Relaxed surfaces of BeBiSbCs4 (R3m)

Miller indices refer to the conventional cell with roughly a = 6.4 Å, c = 29.5 Å. A slab's termination, or an adsorbate's site, needn't be the most stable one. Unless it was free, the lattice is the bulk crystal's, which may come from another functional.

A (0001) slab (2 Be, 2 Bi, 8 Cs and 2 Sb atoms), relaxed in r2SCAN+rVV10 with the first 6 atoms held:
14
Lattice="6.4186 0 0 -3.2093 5.5587 0 0 0 33.6329" pbc="T T F"
Cs 0 0 12.714
Bi 0 3.706 14.186
Cs 3.209 1.853 15.607
Cs 0 3.706 18.026
Sb 3.209 1.853 19.419
Cs 0 0 20.803
Cs 0 0 8.24
Sb 0 3.706 9.57
Cs 3.209 1.853 11.033
Be 0 3.706 11.841
Be 3.209 1.853 21.692
Cs 0 3.706 22.489
Bi 3.209 1.853 24.037
Cs 0 0 25.399

A (11-20) slab (4 Be, 4 Bi, 16 Cs and 4 Sb atoms), relaxed in r2SCAN+rVV10 with the first 14 atoms held:
28
Lattice="10.5113 0 0 -3.9195 10.4035 0 0 0 26.0079" pbc="T T F"
Cs 9.032 1.423 11.399
Cs 2.862 3.058 11.399
Sb 6.43 4.402 11.399
Be -1.96 5.202 11.399
Bi 0.227 6.025 11.399
Cs 3.82 7.379 11.399
Cs -2.458 8.974 11.399
Be 0 0 14.609
Bi 2.186 0.824 14.609
Cs 5.78 2.178 14.609
Cs -0.498 3.772 14.609
Cs 7.072 6.624 14.609
Cs 0.903 8.26 14.609
Sb 4.47 9.604 14.609
Cs -0.343 3.488 8.121
Cs 6.94 6.898 8.135
Cs 1.007 8.299 8.17
Be -3.916 10.393 8.215
Bi 2.243 0.687 8.293
Cs 5.701 2.069 8.268
Sb 4.432 9.709 8.368
Sb 6.392 4.508 17.64
Bi 0.283 5.889 17.715
Cs 3.741 7.271 17.74
Cs 2.967 3.098 17.838
Be -1.956 5.192 17.793
Cs 8.9 1.696 17.873
Cs -2.303 8.69 17.887

A (10-11) slab (3 Be, 3 Bi, 12 Cs and 3 Sb atoms), relaxed in r2SCAN+rVV10 with the first 7 atoms held:
21
Lattice="6.4186 0 0 -3.2093 10.0094 0 0 0 31.2703" pbc="T T F"
Cs 0 1.535 13.653
Cs 3.209 7.099 14.49
Bi 3.209 3.325 15.201
Be 3.209 1.029 15.633
Sb 0 8.81 16.053
Cs 0 5.064 16.759
Cs 0 0.504 17.618
Cs 3.209 0.668 8.157
Cs 0 6.043 9.091
Bi 0 2.334 9.766
Be 0 0.008 10.091
Sb 3.209 7.788 10.528
Cs 3.209 4.061 11.348
Cs 0 9.496 12.15
Cs 3.209 2.591 19.124
Cs 0 8.082 19.89
Bi 0 4.35 20.809
Be 0 2.035 21.18
Sb 3.209 9.785 21.434
Cs 3.209 6.142 22.27
Cs 3.209 1.391 23.058

A (1 0 -1 10) slab (4 Be, 4 Bi, 16 Cs and 4 Sb atoms), relaxed in r2SCAN+rVV10 with the first 14 atoms held:
28
Lattice="6.4186 0 0 0 20.978 0 0 0 29.0123" pbc="T T F"
Cs 0 8.81 12.288
Sb 3.209 6.525 12.642
Cs 0 4.235 13.003
Be 0 12.497 13.246
Cs 0 20.805 13.403
Bi 3.209 18.503 13.789
Cs 0 16.176 14.22
Cs 3.209 13.72 14.894
Sb 0 11.434 15.248
Cs 3.209 9.145 15.61
Be 3.209 17.407 15.852
Cs 3.209 4.737 16.009
Bi 0 2.435 16.395
Cs 3.209 0.108 16.827
Cs 0 11.119 8.2
Bi 3.209 8.844 8.639
Cs 0 6.577 8.711
Be 3.209 7.589 10.616
Cs 3.209 15.89 10.815
Bi 0 13.641 11.197
Cs 3.209 11.286 11.694
Cs 0 18.595 17.393
Sb 3.209 16.279 17.826
Cs 0 14.055 18.186
Be 0 1.31 18.47
Sb 0 0.056 20.356
Cs 3.209 2.286 20.368
Cs 3.209 18.783 20.786
